Relaxed structures: amorphous Nd0.8Sc0.2O1.5 on GaN

The learned potential PET-MAD made the insulator by melting and quenching. DFT then relaxed each cell, the stacks only partly.

A cell of the glass alone (32 Nd, 60 O and 8 Sc atoms), relaxed in r2SCAN:
100
Lattice="12.2121 0.3397 -0.0442 0.3397 11.8759 0.0815 -0.0442 0.0815 11.2528" pbc="T T T"
O 8.342 1.334 0.03
O 11.593 1.397 -0.023
O 8.008 9.73 0.103
O 10.825 9.887 0.248
Sc 9.04 5.604 0.299
Sc 7.144 7.985 0.25
O 10.959 4.895 0.373
O 4.532 4.648 0.619
Nd 6.864 11.807 0.604
O 0.865 6.568 0.887
O 4.617 11.087 0.912
Nd 10.419 12.142 1.241
Nd 0.171 2.752 1.464
O 3.011 8.344 1.49
O 2.567 2.614 1.558
Nd 7.77 2.922 1.72
O 7.784 5.177 1.77
O 9.672 6.971 1.789
O 5.755 1.719 2.019
O 10.055 2.467 2.076
Sc 11.585 6.28 2.08
Nd 9.516 9.201 2.098
O 6.854 8.173 2.23
Nd 4.844 9.363 2.478
Nd 2.987 0.59 2.731
Nd 4.424 3.845 2.717
O 8.329 11.456 2.774
O 11.979 4.633 3.139
O 11.022 10.815 3.094
O 0.761 1.509 3.405
Nd 1.926 7.742 3.397
O 11.845 7.751 3.444
O 2.192 10.418 3.51
Nd 7.854 6.482 3.628
O 2.847 5.462 3.78
O 6.019 5.101 3.992
O 4.917 11.093 4.049
O 7.684 2.614 4.075
Nd 6.355 0.665 4.222
O 3.655 2.172 4.253
Nd 10.113 3.238 4.269
O 3.994 8.313 4.293
O 9.218 8.833 4.45
Sc 9.589 11.128 4.522
Nd 1.604 3.442 4.656
Nd 0.521 11.479 4.651
O 10.05 1.056 4.975
Nd 4.592 6.365 5.232
O 8.852 5.002 5.259
Nd 11.306 8.424 5.573
Nd 3.504 10.136 5.697
O 11.753 3.601 5.829
O 6.765 7.384 5.841
O 7.907 10.954 5.756
Nd 6.647 3.719 5.852
O 1.475 8.565 5.854
O 1.984 0.137 5.952
O 11.044 10.592 5.995
O 4.396 4.274 6.155
Sc 8.061 8.854 6.187
O 5.994 1.503 6.494
O 2.081 3.135 7.014
Nd 3.654 1.463 7.109
O 9.635 7.832 7.136
Nd 10.027 0.719 7.256
Nd 9.22 5.577 7.407
O 3.975 6.743 7.505
Sc 0.205 3.438 7.647
O 1.039 5.482 7.632
O 4.598 10.896 7.689
Sc 3.27 4.692 7.752
O 7.055 5.044 7.875
Nd 1.796 7.617 7.947
Nd 6.945 11.417 7.93
O 8.674 2.478 8.075
O 7.305 9.101 8.079
O 11.688 1.856 8.337
Nd 6.145 7.16 8.352
O 9.24 11.17 8.628
O 4.511 3.392 8.722
O 10.859 4.703 8.685
O 2.751 1.106 9.343
Nd 6.753 2.926 9.264
O 12.027 8.181 9.368
Nd 9.627 9.146 9.485
O 5.866 0.727 9.7
Sc 0.786 0.997 9.815
O 2.591 5.35 9.767
O 2.688 8.579 9.795
Nd 10.109 2.932 10.001
Nd 3.743 10.781 9.974
Nd 0.251 5.524 10.057
O 8.376 7.122 10.219
O 0.85 3.125 10.284
O 5.461 7.855 10.497
O 1.538 11.027 10.512
Nd 3.184 3.195 10.62
O 8.208 4.063 10.654
Nd 0.806 8.992 11.22
Nd 3.577 6.773 11.252

A cell of the glass alone (32 Nd, 60 O and 8 Sc atoms), relaxed in r2SCAN:
100
Lattice="11.9648 -0.4904 -0.1667 -0.4904 12.1336 -0.1517 -0.1667 -0.1517 11.1024" pbc="T T T"
O 2.454 1.364 0.202
O 11.73 4.248 0.374
O 10.287 9.916 0.401
O 10.682 0.634 0.477
Nd 6.112 11.245 0.575
O 1.139 7.888 0.854
O 5.594 1.203 1.025
Sc 7.776 6.007 0.98
Nd 4.589 5.323 1.128
O 4.247 9.454 1.164
Nd 10.07 2.655 1.337
Sc 2.194 9.536 1.447
Sc 3.831 2.283 1.451
Nd 10.905 7.995 1.504
O 1.104 11.094 1.533
O 2.181 3.53 1.812
O 8.159 4.144 1.763
O 6.252 7.029 2.106
Nd 1.213 5.686 2.22
Nd 9.659 11.268 2.255
O 8.965 6.994 2.383
O 7.481 10.111 2.374
O 8.655 1.223 2.719
O 4.828 3.646 2.719
O 3.415 6.376 2.775
O 11.602 6.393 3.054
Sc 7.585 8.107 3.247
O 11.07 3.322 3.271
Nd 4.333 8.341 3.334
O 11.046 9.403 3.333
Nd 6.844 2.663 3.438
O 2.167 9.239 3.414
O 11.816 0.381 3.454
Nd 9.667 5.229 3.8
Nd 1.189 2.688 3.875
Nd 0.843 11.282 4.19
O 1.737 4.897 4.489
O 6.212 8.996 4.507
Nd 6.756 11.236 4.502
O 5.908 0.894 4.562
O 8.945 11.518 4.604
Nd 3.997 5.079 4.765
Nd 10.067 1.637 4.908
O 8.499 3.412 4.85
Nd 0.475 8.039 4.999
O 8.202 6.975 5.058
O 2.529 1.217 5.158
O 4.306 7.246 5.445
O 10.946 5.704 5.64
O 5.654 3.631 5.677
O 0.127 2.788 6.045
Nd 4.526 1.67 6.227
O 10.823 8.38 6.172
O 2.018 9.816 6.295
O -0.273 11.532 6.279
Nd 9.503 10.259 6.416
Sc 9.535 6.824 6.632
Nd 6.422 8.065 6.602
Nd 0.728 4.956 6.684
O 7.129 10.617 6.761
Nd 7.72 3.402 7.034
O 3.096 5.274 6.997
O 9.138 1.574 7.115
O 1.259 7.276 7.122
Sc 3.305 7.349 7.173
Nd 1.097 1.224 7.444
O 4.91 -0.066 7.647
O 8.483 8.295 7.555
O 8.873 5.209 7.731
O 4.837 9.316 7.701
Sc 3.181 10.438 7.795
Nd 0.29 9.65 7.946
O 2.992 2.444 8.215
O 4.954 6.775 8.341
Sc 6.047 11.019 8.419
O 5.978 2.789 8.573
O 10.243 10.625 8.67
Nd 4.384 4.518 8.798
O 1.624 11.558 8.751
O 0.278 4.952 8.959
O 2.554 8.682 8.989
O 11.084 7.455 9.12
Nd 9.638 0.81 9.235
O 0.02 1.771 9.424
Nd 3.941 0.88 9.731
Nd 10.093 4.965 9.655
Nd 1.181 6.958 9.734
Nd 9.014 8.74 9.739
O 6.748 9.537 9.945
O 4.409 10.863 9.861
O 7.374 0.263 9.954
Nd 4.694 8.46 9.978
O 8.992 2.91 10.145
Nd 1.321 3.374 10.523
O 2.866 5.487 10.503
Nd 6.726 2.659 10.72
O 6.24 5.054 10.784
Nd -0.107 11.93 10.801
O 4.199 3.108 10.906
O 9.02 6.641 10.877

A cell of the glass alone (32 Nd, 60 O and 8 Sc atoms), relaxed in r2SCAN:
100
Lattice="11.6329 0.2392 -0.0088 0.2392 11.3851 -0.035 -0.0088 -0.035 12.2593" pbc="T T T"
Nd 7.595 10.172 0.314
Nd 9.592 7.253 0.513
O 8.31 0.844 0.648
O 2.277 5.209 0.707
Nd 6.203 6.522 0.681
O 5.245 10.758 0.997
O 2.805 1.528 1.051
Nd 8.952 3.507 1.205
O 3.556 8.215 1.171
O 5.161 4.136 1.33
O 10.903 5.067 1.268
O 0.427 10.073 1.34
Nd 2.676 10.515 1.552
Nd 0.932 2.812 1.704
O 8.07 5.578 1.696
O 7.558 8.341 1.709
Nd 5.281 1.655 1.845
O 10.507 2.306 2.589
O 7.325 2.731 2.57
O 10.267 7.52 2.66
Nd 3.278 6.733 2.948
O 5.749 6.66 2.948
Nd 8.647 0.802 3.149
Sc 11.35 5.91 3.183
Nd 5.868 9.362 3.181
O 6.333 0.187 3.376
Nd 11.54 9.367 3.434
O 0.928 4.057 3.627
Nd 8.165 6.909 3.608
O 9.306 10.028 3.594
Nd 6.048 4.294 3.729
O 1.972 10.221 3.699
O 4.649 2.447 3.876
O 1.168 6.927 3.967
O 4.12 8.42 4.316
O 9.855 5.316 4.448
Nd 10.795 3.035 4.844
O 4.107 5.45 4.834
O 7.053 8.488 4.957
Sc 5.592 1.133 5.13
Sc 2.943 9.785 5.344
O 9.717 0.986 5.357
O 7.121 2.752 5.502
Nd 2.108 4.609 5.542
O 4.37 11.147 5.517
O 7.048 5.619 5.593
O 11.242 9.53 5.815
Nd 8.857 9.791 5.837
O 1.05 2.498 5.982
Nd 5.242 7.187 5.983
O 7.334 11.512 6.14
Sc 8.386 1.701 6.684
O 0.183 5.386 6.663
Nd 9.199 5.636 6.775
O 2.924 8.187 6.859
O 9.814 3.323 7.033
O 1.972 10.667 6.952
Nd 2.779 1.326 7.084
O 4.983 1.877 7.074
Nd 0.44 7.655 7.062
Nd 6.15 3.842 7.316
O 9.629 7.838 7.425
O 2.613 3.752 7.673
Nd 11.519 11.333 7.879
O 4.757 5.651 8.011
O 9.135 10.89 8.081
Nd 0.254 3.584 8.172
O 6.565 8.806 8.246
Nd 6.236 11.41 8.158
Sc 2.783 9.43 8.449
O 7.424 2.063 8.506
O 7.527 5.36 8.47
O 1.033 1.465 8.716
O 0.786 9.125 8.932
O 3.982 11.13 8.977
Sc 3.411 4.668 9.213
Nd 8.633 8.988 9.214
O 10.429 5.136 9.493
Nd 5.899 6.99 9.559
O 3.802 8.273 9.816
O 1.809 5.55 9.851
Sc 8.582 4.84 10.044
O 10.705 0.311 10.192
O 7.019 10.988 10.384
Nd 8.606 1.158 10.457
O 3.545 3.049 10.511
Nd 2.013 1.291 10.78
Nd 4.746 10.053 11.004
O 4.505 5.712 11.137
O 7.978 6.347 11.15
O 8.657 3.288 11.225
Nd 0.22 4.963 11.373
O 6.187 8.387 11.441
O 9.379 9.184 11.443
Nd 11.66 9.913 11.385
O 2.377 10.349 11.441
Nd 2.592 7.237 11.511
O 0.565 2.734 11.711
O 0.198 7.294 11.819
Sc 3.781 4.15 12.212

A cell of the glass alone (32 Nd, 60 O and 8 Sc atoms), relaxed in r2SCAN:
100
Lattice="10.6776 -0.3438 -0.466 -0.3438 12.0426 -0.2679 -0.466 -0.2679 12.3155" pbc="T T T"
Nd 6.3 5.965 -0.137
Nd 0.596 9.547 0.146
O 9.004 9.997 0.127
O 6.082 3.558 0.214
O 4.81 11.081 0.323
O 7.262 0.728 0.372
O 4.04 5.659 0.528
O 8.172 7.19 0.521
Nd 9.671 0.241 0.595
Nd 3.233 0.407 0.865
Nd 4.607 8.93 1.078
Nd 9.607 4.984 1.21
O 3.354 2.742 1.258
O 2.321 8.159 1.279
O 10.078 2.566 1.657
O 1.26 5.252 1.682
O 1.195 0.545 1.938
Sc 6.421 -0.214 2.049
Nd 8.613 8.719 2.197
Nd 5.732 2.805 2.306
O 5.65 7.254 2.398
O 6.566 10.032 2.386
O 0.204 9.88 2.58
O 4.671 0.715 2.715
O 7.899 3.878 2.697
Nd 3.396 5.926 2.7
Nd 1.62 2.975 2.765
O 9.393 6.52 2.908
O 9.436 0.028 2.963
O 3.671 9.992 3.039
Sc 8.878 2.158 3.299
Sc 1.901 9.04 3.414
O 7.13 1.178 3.528
O 5.082 4.507 3.591
Sc 0.324 11.811 3.575
Nd 7.201 5.851 3.702
O 3.193 7.588 4.313
O 2.176 4.69 4.446
Nd 5.382 8.746 4.354
O 1.883 1.374 4.528
O 7.746 8.846 4.645
O 1.712 10.618 4.726
Nd 7.767 11.359 4.711
Nd 3.9 -0.145 4.754
O 9.689 2.526 5.081
Nd 0.157 6.096 5.069
O 0.72 8.283 5.112
O 5.489 10.937 5.204
O 5.926 6.561 5.442
O 8.703 5.647 5.494
O -0.528 11.741 5.591
Nd 4.37 4.75 5.772
Sc 0.223 9.937 6.172
Nd 2.744 7.906 6.536
Nd 0.89 1.774 6.608
Nd 7.567 7.631 6.806
Nd 8.688 3.881 6.888
O 4.885 8.65 6.946
O 9.462 9.059 7.04
O 6.184 3.836 7.07
O 7.877 -0.219 7.211
O 1.077 6.423 7.225
O 3.809 0.081 7.438
O 3.27 3.221 7.385
Nd 5.502 10.73 7.58
O 4.032 6.077 7.684
O 1.528 9.525 7.722
Nd 5.143 1.881 7.95
O 0.224 3.523 8.001
O 8.895 6.1 8.146
Nd 2.115 4.898 8.562
Nd 8.872 10.907 8.551
O 0.577 0.619 8.785
O 7.038 9.281 8.772
Sc 5.445 4.928 8.86
Nd 0.016 7.921 8.98
O 8.607 3.359 9.239
Nd 2.102 11.308 9.165
Nd 4.274 7.868 9.497
O 6.231 0.472 9.6
O 4.154 10.225 9.605
O 5.412 3.143 9.764
O 6.712 6.153 9.835
O 9.695 9.145 9.926
Nd -0.117 2.487 10.026
Sc 8.605 5.272 9.993
O 2.074 7.326 9.953
O 4.058 5.335 10.221
O 9.183 0.677 10.687
O 1.446 4.009 10.72
O 10.037 6.49 10.831
Nd 7.652 8.323 10.837
O 3.652 0.82 11.019
Nd 7.187 2.226 10.999
Sc 5.269 -0.428 11.114
O 1.437 10.702 11.401
Nd 3.622 3.244 11.452
O 5.304 7.989 11.484
O 7.95 4.349 11.663
Nd 1.569 6.045 11.93

A cell of the glass alone (32 Nd, 60 O and 8 Sc atoms), relaxed in r2SCAN:
100
Lattice="11.9689 -0.112 -0.1626 -0.112 11.5236 0.0708 -0.1626 0.0708 12.0931" pbc="T T T"
O 6.276 4.473 0.094
Nd -0.074 11.169 0.178
O 7.697 10.112 0.434
O 10.967 9.124 0.519
O 4.391 7.288 0.597
O 3.927 1.542 0.696
Nd 2.719 5.742 0.715
O 0.667 6.583 0.744
O 7.411 1.507 0.773
O 9.008 6.412 1.249
Nd 6.636 6.369 1.442
Nd 9.471 2.344 1.486
Nd 5.559 2.906 1.596
O 2.224 9.65 1.563
O 11.155 3.99 1.755
O 3.41 4.067 2.035
O 0.636 0.888 2.073
Nd 3.135 0.092 2.218
Sc 3.867 8.404 2.152
Nd 0.495 8.269 2.291
Nd 7.036 11.213 2.35
Nd 1.162 3.176 2.617
O 4.857 10.164 2.75
O 2.615 7.049 2.922
O 6.292 4.589 3.068
Nd 9.796 5.604 3.284
O 5.369 7.432 3.261
O 9.274 0.405 3.376
O 6.23 1.628 3.384
O 11.599 6.862 3.776
Nd 11.525 0.275 3.982
O 9.023 3.501 3.966
Nd 4.181 5.26 4.021
O 2.643 0.727 4.341
O 2.051 4.352 4.346
O 8.587 7.246 4.334
Sc 7.052 3.276 4.514
Sc 5.655 9.013 4.52
O 0.056 9.767 4.5
O 0.163 2.517 4.575
O 6.834 10.606 4.647
Sc 8.484 0.199 5.312
O 4.616 3.06 5.331
Nd 5.229 0.66 5.436
Nd 1.083 6.019 5.506
Nd 10.389 8.21 5.559
O 4.124 9.614 5.609
Sc 7.542 6.529 5.85
Nd 2.331 2.609 5.923
Nd 10.622 3.332 5.921
O 10.624 5.711 5.891
Nd 1.959 10.411 5.914
O 7.269 1.8 5.982
O 6.971 4.645 6
O 6.129 7.877 6.142
O 3.609 5.669 6.271
O 9.093 10.061 6.349
O 9.807 1.222 6.468
O 1.677 8.048 6.515
O 0.541 0.404 6.847
O 3.513 0.56 6.983
O 0.73 4.184 7.025
Nd 4.001 7.712 7.125
O 8.613 7.288 7.272
Nd 5.191 4.083 7.451
O 6.179 11.215 7.591
Sc 8.145 2.259 7.832
O 11.25 8.304 7.884
Nd 7.296 9.185 7.921
O 9.559 3.709 8.109
Nd 10.373 11.025 8.086
O 3.185 3.067 8.264
Nd 10.274 6.041 8.292
O 2.357 10.028 8.341
Sc 1.227 8.44 8.433
Sc 4.405 10.871 8.464
Nd 1.855 0.844 8.787
O 5.695 5.87 8.812
O 5.101 8.928 8.878
O 6.686 3.012 9.004
O 2.478 7.048 9.042
O 9.171 1.143 9.128
Nd 1.767 4.742 9.113
O 8.621 9.918 9.707
O -0.053 0.156 9.947
O 3.938 0.523 9.853
O 11.637 4.844 9.907
Nd 10.798 2.577 10.046
O 9.243 6.468 10.278
O 1.442 2.62 10.388
Nd 7.388 4.934 10.351
Nd 4.671 7.15 10.371
Nd 3.783 2.63 10.732
O 3.362 4.99 10.825
Nd 7.962 0.348 10.947
O 6.763 7.165 11.333
O 9.297 3.603 11.471
Nd 8.731 8.466 11.558
O 10.032 0.952 11.939
Nd 10.602 5.53 11.935

A cell of the glass alone (32 Nd, 60 O and 8 Sc atoms), relaxed in r2SCAN:
100
Lattice="12.1152 -0.0777 0.0388 -0.0777 11.7355 -0.3932 0.0388 -0.3932 11.3155" pbc="T T T"
Sc 8.329 9.661 -0.08
Nd 2.76 7.666 -0.027
O 4.564 5.873 0.169
Nd 9.911 6.927 0.475
O 0.034 10.701 0.471
O 10.443 3.104 0.574
O 7.32 7.983 0.619
Nd 10.86 0.855 1.028
Nd 0.469 4.065 1.008
Nd 6.77 5.748 1.024
O 6.972 10.788 1.032
Nd 2.212 11.1 1.035
Nd 6.749 1.477 1.065
O 4.007 9.408 1.098
O 2.825 3.724 1.342
O 4.557 0.692 1.512
O 9.542 9.516 1.528
O 1.594 6.205 1.551
O 1.161 1.49 2.026
O 8.826 1.369 2.138
O 6.778 3.545 2.137
O 11.199 7.66 2.276
Nd 6.022 8.946 2.329
Sc 11.411 9.751 2.286
O 8.846 5.934 2.369
Nd 3.665 5.563 2.478
Nd 9.27 3.669 2.626
O 1.372 9.307 2.585
Nd 3.26 2.058 2.875
O 5.637 6.74 2.972
Sc 0.843 7.331 3.001
Nd 8.676 11.094 3.1
O 10.969 -0.003 3.179
O 11.507 3.814 3.291
O 3.108 11.522 3.895
O 4.072 3.941 3.973
Nd 9.462 7.612 3.994
O 7.661 9.095 3.993
Sc 2.895 9.512 4.024
O 2.767 7.198 4.077
Nd 0.082 1.716 4.177
O 10.555 9.612 4.255
Nd 6.225 3.129 4.396
O 4.864 9.349 4.47
O 7.328 0.907 4.664
O 12.064 6.844 4.797
O 2.132 2.299 4.958
O 8.434 3.855 4.997
Nd 5.266 7.205 5.292
Nd 5.567 11.452 5.44
O 5.867 4.931 5.738
O 1.94 9.326 5.709
Nd 11.178 4.853 5.768
O 10.936 2.516 5.901
Sc 1.673 7.116 5.922
O 4.888 1.894 6.022
O 0.538 0.36 6.098
Sc 2.556 0.618 6.124
O 9.299 6.435 6.179
Nd 11.805 9.881 6.175
Nd 3.332 3.809 6.315
Nd 8.797 1.951 6.409
Sc 7.682 5.131 6.531
O 1.31 5.194 6.551
O 3.599 7.083 6.914
O 3.663 11.28 7.184
O 6.692 6.91 7.302
O 7.152 0.385 7.413
O 0.53 7.99 7.47
O 9.947 9.814 7.63
O 2.417 2.005 7.656
O 7.857 3.556 7.772
Nd 0.058 2.035 7.864
Nd 8.621 8.026 8.048
O 11.156 4.23 8.079
Nd 2.586 9.286 8.122
O 0.832 11.025 8.299
O 4.623 4.044 8.393
O 9.997 1.464 8.46
Nd 5.897 2.117 8.456
Nd 4.883 6.298 8.701
Nd 0.491 6.028 8.877
Nd 8.594 -0.237 9.116
Sc 2.622 0.647 9.308
O 7.277 9.552 9.428
O 2.564 5.638 9.575
O 4.198 8.286 9.604
Nd 11.581 9.54 9.679
Nd 9.682 3.534 9.796
O 4.312 1.534 9.965
O 9.778 7.96 9.977
O 1.121 8.084 10.095
O 2.926 10.741 10.132
O 7.375 1.453 10.236
O 1.309 2.263 10.153
Nd 3.313 3.575 10.38
Nd 5.123 10.12 10.615
O 9.708 10.824 10.552
O 8.371 5.062 10.726
O 11.471 5.091 10.834
